Relaxed point defects in Zr2GaC (P63/mmc)

Each is one defect in a periodic cell, named by the atoms that it adds and removes. Nearby atoms may have rearranged, and its site needn't be the most stable one. Unless it was free, the lattice is the bulk crystal's, which may come from another functional.

O in place of one C atom (C17Ga18OZr36), relaxed in r2SCAN:
72
Lattice="-9.997 0 0 4.9985 -8.6577 0 0 0 14.1505" pbc="T T T"
C -3.338 -5.782 0
C 3.338 -5.782 0
C -4.998 -2.886 0.002
C -1.66 -2.876 0
C 1.66 -2.876 0
C -6.676 0 0
C -3.321 0 0
O 0 0 0
Zr -3.317 -7.687 1.262
Zr 0 -7.697 1.262
Zr 3.317 -7.687 1.262
Zr -4.998 -4.807 1.267
Zr -1.667 -4.809 1.262
Zr 1.667 -4.809 1.262
Zr -6.662 -1.925 1.267
Zr -3.335 -1.925 1.267
Zr 0 -1.941 1.262
Ga -4.998 -6.758 3.529
Ga -1.698 -6.752 3.528
Ga 1.698 -6.752 3.528
Ga -6.664 -3.848 3.538
Ga -3.333 -3.848 3.538
Ga 0 -3.811 3.528
Ga -8.351 -0.95 3.529
Ga -4.998 -0.962 3.538
Ga -1.646 -0.95 3.529
Zr -3.333 -7.696 5.813
Zr 0 -7.695 5.809
Zr 3.333 -7.696 5.813
Zr -4.998 -4.81 5.811
Zr -1.665 -4.81 5.809
Zr 1.665 -4.81 5.809
Zr -6.665 -1.924 5.811
Zr -3.332 -1.924 5.811
Zr 0 -1.923 5.813
C -3.332 -5.77 7.075
C 0 -5.772 7.074
C 3.332 -5.77 7.075
C -4.998 -2.886 7.077
C -1.667 -2.887 7.075
C 1.667 -2.887 7.075
C -6.663 0 7.075
C -3.334 0 7.075
C 0 0 7.075
Zr -4.998 -6.734 8.337
Zr -1.667 -6.734 8.34
Zr 1.667 -6.734 8.34
Zr -6.664 -3.847 8.341
Zr -3.333 -3.847 8.341
Zr 0 -3.847 8.34
Zr -8.331 -0.962 8.337
Zr -4.998 -0.963 8.341
Zr -1.666 -0.962 8.337
Ga -3.353 -7.708 10.621
Ga 0 -7.695 10.613
Ga 3.353 -7.708 10.621
Ga -4.998 -4.847 10.623
Ga -1.666 -4.81 10.613
Ga 1.666 -4.81 10.613
Ga -6.697 -1.905 10.623
Ga -3.3 -1.905 10.623
Ga 0 -1.9 10.621
Zr -4.998 -6.716 12.889
Zr -1.664 -6.732 12.883
Zr 1.664 -6.732 12.883
Zr 0 -3.851 12.883
Zr -6.666 -3.849 12.888
Zr -3.331 -3.849 12.888
Zr -8.316 -0.971 12.889
Zr -4.998 -0.961 12.888
Zr -1.681 -0.971 12.889
C 0 -5.772 14.149

N in place of one C atom (C17Ga18NZr36), relaxed in r2SCAN:
72
Lattice="-9.997 0 0 4.9985 -8.6577 0 0 0 14.1505" pbc="T T T"
C -3.336 -5.778 0
C 0 -5.772 0
C 3.336 -5.778 0
C -4.998 -2.886 0
C -1.663 -2.88 0
C 1.663 -2.88 0
C -6.671 0 0
C -3.326 0 0
N 0 0 0
Zr -3.34 -7.7 1.251
Zr 0 -7.697 1.262
Zr 3.34 -7.7 1.251
Zr -4.998 -4.81 1.264
Zr -1.667 -4.809 1.262
Zr 1.667 -4.809 1.262
Zr -6.665 -1.924 1.264
Zr -3.332 -1.924 1.264
Zr 0 -1.915 1.251
Ga -4.998 -6.751 3.531
Ga -1.688 -6.746 3.53
Ga 1.688 -6.746 3.53
Ga -6.666 -3.849 3.538
Ga -3.331 -3.849 3.538
Ga 0 -3.823 3.53
Ga -8.346 -0.953 3.531
Ga -4.998 -0.96 3.538
Ga -1.651 -0.953 3.531
Zr -3.333 -7.696 5.814
Zr 0 -7.695 5.811
Zr 3.333 -7.696 5.814
Zr -4.998 -4.81 5.811
Zr -1.665 -4.81 5.811
Zr 1.665 -4.81 5.811
Zr -6.665 -1.924 5.811
Zr -3.332 -1.924 5.811
Zr 0 -1.924 5.814
C -3.332 -5.771 7.075
C 0 -5.772 7.075
C 3.332 -5.771 7.075
C -4.998 -2.886 7.075
C -1.667 -2.887 7.075
C 1.667 -2.887 7.075
C -6.664 0 7.075
C -3.333 0 7.075
C 0 0 7.075
Zr -4.998 -6.734 8.336
Zr -1.667 -6.734 8.339
Zr 1.667 -6.734 8.339
Zr -6.664 -3.847 8.339
Zr -3.333 -3.847 8.339
Zr 0 -3.847 8.339
Zr -8.331 -0.962 8.336
Zr -4.998 -0.963 8.339
Zr -1.666 -0.962 8.336
Ga -3.347 -7.704 10.619
Ga 0 -7.697 10.613
Ga 3.347 -7.704 10.619
Ga -4.998 -4.835 10.62
Ga -1.668 -4.809 10.613
Ga 1.668 -4.809 10.613
Ga -6.686 -1.911 10.62
Ga -3.311 -1.911 10.62
Ga 0 -1.906 10.619
Zr -4.998 -6.742 12.9
Zr -1.666 -6.734 12.886
Zr 1.666 -6.734 12.886
Zr -6.665 -3.848 12.888
Zr -3.332 -3.848 12.888
Zr 0 -3.848 12.886
Zr -8.338 -0.958 12.9
Zr -4.998 -0.961 12.888
Zr -1.659 -0.958 12.9

Cl in place of one C atom (C17ClGa18Zr36), relaxed in r2SCAN:
72
Lattice="-9.997 0 0 4.9985 -8.6577 0 0 0 14.1505" pbc="T T T"
C -3.333 -5.774 0
C 3.333 -5.774 0
C -4.998 -2.886 0.012
C -1.665 -2.884 0
C 1.665 -2.884 0
C -6.667 0 0
C -3.33 0 0
Cl 0 0 0
Zr 0 -7.697 1.261
Zr -4.998 -4.794 1.271
Zr -1.667 -4.809 1.261
Zr 1.667 -4.809 1.261
Zr -6.651 -1.932 1.271
Zr -3.346 -1.932 1.271
Zr -3.211 -7.626 1.351
Zr 3.211 -7.626 1.351
Zr 0 -2.064 1.351
Ga -4.998 -6.707 3.544
Ga -6.661 -3.846 3.538
Ga -3.336 -3.846 3.538
Ga -8.308 -0.975 3.544
Ga -4.998 -0.966 3.538
Ga -1.689 -0.975 3.544
Ga -1.626 -6.711 3.559
Ga 1.626 -6.711 3.559
Ga 0 -3.894 3.559
Zr -3.332 -7.696 5.803
Zr 0 -7.697 5.818
Zr 3.332 -7.696 5.803
Zr -4.998 -4.809 5.815
Zr -1.667 -4.809 5.818
Zr 1.667 -4.809 5.818
Zr -6.664 -1.924 5.815
Zr -3.333 -1.924 5.815
Zr 0 -1.924 5.803
C -3.334 -5.775 7.075
C 0 -5.772 7.077
C 3.334 -5.775 7.075
C -4.998 -2.886 7.073
C -1.664 -2.883 7.075
C 1.664 -2.883 7.075
C -6.668 0 7.075
C -3.329 0 7.075
C 0 0 7.075
Zr -4.998 -6.734 8.348
Zr -1.666 -6.734 8.336
Zr 1.666 -6.734 8.336
Zr -6.666 -3.848 8.333
Zr -3.331 -3.848 8.333
Zr 0 -3.848 8.336
Zr -8.331 -0.962 8.348
Zr -4.998 -0.961 8.333
Zr -1.666 -0.962 8.348
Ga -3.31 -7.683 10.606
Ga 0 -7.691 10.612
Ga 3.31 -7.683 10.606
Ga -4.998 -4.764 10.591
Ga -1.663 -4.812 10.612
Ga 1.663 -4.812 10.612
Ga 0 -1.95 10.606
Ga -6.625 -1.947 10.591
Ga -3.372 -1.947 10.591
Zr -4.998 -6.594 12.799
Zr -8.21 -1.032 12.799
Zr -1.787 -1.032 12.799
Zr -1.653 -6.726 12.88
Zr 1.653 -6.726 12.88
Zr 0 -3.864 12.88
Zr -6.665 -3.848 12.89
Zr -3.332 -3.848 12.89
Zr -4.998 -0.961 12.89
C 0 -5.772 14.138

As in place of one C atom (AsC17Ga18Zr36), relaxed in r2SCAN:
72
Lattice="-9.997 0 0 4.9985 -8.6577 0 0 0 14.1505" pbc="T T T"
C -3.328 -5.764 0
C 3.328 -5.764 0
C -4.998 -2.886 0.024
C -1.671 -2.894 0
C 1.671 -2.894 0
C -6.655 0 0
C -3.342 0 0
As 0 0 0
Zr 0 -7.69 1.256
Zr -4.998 -4.798 1.271
Zr -1.661 -4.813 1.256
Zr 1.661 -4.813 1.256
Zr -6.654 -1.93 1.271
Zr -3.343 -1.93 1.271
Zr -3.176 -7.606 1.373
Zr 3.176 -7.606 1.373
Zr 0 -2.104 1.373
Ga -6.668 -3.85 3.535
Ga -3.329 -3.85 3.535
Ga -4.998 -0.958 3.535
Ga -4.998 -6.708 3.55
Ga -1.553 -6.669 3.575
Ga 1.553 -6.669 3.575
Ga 0 -3.978 3.575
Ga -8.309 -0.975 3.55
Ga -1.688 -0.975 3.55
Zr -3.33 -7.694 5.802
Zr 0 -7.697 5.827
Zr 3.33 -7.694 5.802
Zr -4.998 -4.812 5.811
Zr -1.668 -4.809 5.827
Zr 1.668 -4.809 5.827
Zr -6.666 -1.923 5.811
Zr -3.331 -1.923 5.811
Zr 0 -1.926 5.802
C -3.336 -5.778 7.075
C 0 -5.772 7.09
C 3.336 -5.778 7.075
C -4.998 -2.886 7.06
C -1.662 -2.879 7.075
C 1.662 -2.879 7.075
C -6.672 0 7.075
C -3.325 0 7.075
C 0 0 7.075
Zr -4.998 -6.731 8.348
Zr -1.668 -6.735 8.34
Zr 1.668 -6.735 8.34
Zr -6.666 -3.849 8.324
Zr -3.331 -3.849 8.324
Zr 0 -3.846 8.34
Zr -8.329 -0.963 8.348
Zr -4.998 -0.96 8.324
Zr -1.668 -0.963 8.348
Ga -3.31 -7.683 10.6
Ga 0 -7.7 10.615
Ga 3.31 -7.683 10.6
Ga -1.669 -4.808 10.615
Ga 1.669 -4.808 10.615
Ga -4.998 -4.679 10.576
Ga -6.552 -1.989 10.576
Ga -3.445 -1.989 10.576
Ga 0 -1.949 10.6
Zr -4.998 -6.553 12.777
Zr -8.175 -1.052 12.777
Zr -1.822 -1.052 12.777
Zr -1.656 -6.728 12.88
Zr 1.656 -6.728 12.88
Zr 0 -3.86 12.88
Zr -6.66 -3.845 12.895
Zr -3.337 -3.845 12.895
Zr -4.998 -0.968 12.895
C 0 -5.772 14.127

F in place of one C atom (C17FGa18Zr36), relaxed in r2SCAN:
72
Lattice="-9.997 0 0 4.9985 -8.6577 0 0 0 14.1505" pbc="T T T"
C -3.341 -5.788 0
C 3.341 -5.788 0
C -4.998 -2.886 0.012
C -1.657 -2.87 0
C 1.657 -2.87 0
C -6.683 0 0
C -3.314 0 0
F 0 0 0
Zr 0 -7.697 1.258
Zr -3.249 -7.648 1.312
Zr 3.249 -7.648 1.312
Zr -4.998 -4.807 1.272
Zr -1.667 -4.809 1.258
Zr 1.667 -4.809 1.258
Zr 0 -2.02 1.312
Zr -6.662 -1.926 1.272
Zr -3.335 -1.926 1.272
Ga -4.998 -6.769 3.534
Ga -1.675 -6.739 3.54
Ga 1.675 -6.739 3.54
Ga -6.666 -3.849 3.535
Ga -3.331 -3.849 3.535
Ga 0 -3.837 3.54
Ga -4.998 -0.96 3.535
Ga -8.361 -0.944 3.534
Ga -1.636 -0.944 3.534
Zr -3.332 -7.696 5.811
Zr 0 -7.694 5.813
Zr 3.332 -7.696 5.811
Zr -4.998 -4.811 5.808
Zr -1.665 -4.811 5.813
Zr 1.665 -4.811 5.813
Zr -6.666 -1.923 5.808
Zr -3.331 -1.923 5.808
Zr 0 -1.924 5.811
C -3.332 -5.772 7.075
C 0 -5.772 7.08
C 3.332 -5.772 7.075
C -4.998 -2.886 7.07
C -1.666 -2.886 7.075
C 1.666 -2.886 7.075
C -6.665 0 7.075
C -3.332 0 7.075
C 0 0 7.075
Zr -4.998 -6.734 8.339
Zr -1.668 -6.735 8.343
Zr 1.668 -6.735 8.343
Zr -6.663 -3.847 8.337
Zr -3.334 -3.847 8.337
Zr 0 -3.846 8.343
Zr -8.331 -0.962 8.339
Zr -4.998 -0.964 8.337
Zr -1.666 -0.962 8.339
Ga -3.363 -7.713 10.616
Ga 0 -7.697 10.616
Ga 3.363 -7.713 10.616
Ga -4.998 -4.82 10.61
Ga -1.667 -4.809 10.616
Ga 1.667 -4.809 10.616
Ga -6.674 -1.919 10.61
Ga -3.323 -1.919 10.61
Ga 0 -1.889 10.616
Zr -4.998 -6.638 12.838
Zr -8.248 -1.01 12.838
Zr -1.749 -1.01 12.838
Zr -1.663 -6.732 12.878
Zr 1.663 -6.732 12.878
Zr 0 -3.851 12.878
Zr -6.665 -3.848 12.892
Zr -3.332 -3.848 12.892
Zr -4.998 -0.961 12.892
C 0 -5.772 14.139

Si in place of one C atom (C17Ga18SiZr36), relaxed in r2SCAN:
72
Lattice="-9.997 0 0 4.9985 -8.6577 0 0 0 14.1505" pbc="T T T"
C -3.324 -5.757 0
C 3.324 -5.757 0
C -4.998 -2.886 0.024
C -1.675 -2.901 0
C 1.675 -2.901 0
C -6.648 0 0
C -3.349 0 0
Si 0 0 0
Zr 0 -7.689 1.255
Zr -4.998 -4.805 1.267
Zr -1.66 -4.813 1.255
Zr 1.66 -4.813 1.255
Zr -6.66 -1.926 1.267
Zr -3.337 -1.926 1.267
Zr -3.193 -7.615 1.362
Zr 3.193 -7.615 1.362
Zr 0 -2.085 1.362
Ga -6.668 -3.85 3.534
Ga -3.329 -3.85 3.534
Ga -4.998 -0.958 3.534
Ga -4.998 -6.698 3.552
Ga -1.566 -6.676 3.571
Ga 1.566 -6.676 3.571
Ga 0 -3.964 3.571
Ga -8.3 -0.98 3.552
Ga -1.697 -0.98 3.552
Zr -3.331 -7.695 5.802
Zr 0 -7.698 5.823
Zr 3.331 -7.695 5.802
Zr -4.998 -4.81 5.814
Zr -1.668 -4.809 5.823
Zr 1.668 -4.809 5.823
Zr -6.665 -1.924 5.814
Zr -3.332 -1.924 5.814
Zr 0 -1.926 5.802
C -3.336 -5.778 7.075
C 0 -5.772 7.085
C 3.336 -5.778 7.075
C -4.998 -2.886 7.065
C -1.663 -2.88 7.075
C 1.663 -2.88 7.075
C -6.671 0 7.075
C -3.326 0 7.075
C 0 0 7.075
Zr -4.998 -6.732 8.348
Zr -1.666 -6.734 8.336
Zr 1.666 -6.734 8.336
Zr -6.667 -3.849 8.327
Zr -3.33 -3.849 8.327
Zr 0 -3.848 8.336
Zr -8.329 -0.963 8.348
Zr -4.998 -0.959 8.327
Zr -1.668 -0.963 8.348
Ga -3.301 -7.678 10.598
Ga 0 -7.699 10.616
Ga 3.301 -7.678 10.598
Ga -1.669 -4.808 10.616
Ga 1.669 -4.808 10.616
Ga -4.998 -4.694 10.579
Ga -6.564 -1.982 10.579
Ga -3.433 -1.982 10.579
Ga 0 -1.96 10.598
Zr -4.998 -6.573 12.789
Zr -8.192 -1.042 12.789
Zr -1.805 -1.042 12.789
Zr -1.662 -6.731 12.884
Zr 1.662 -6.731 12.884
Zr 0 -3.853 12.884
Zr -6.659 -3.845 12.896
Zr -3.338 -3.845 12.896
Zr -4.998 -0.969 12.896
C 0 -5.772 14.126
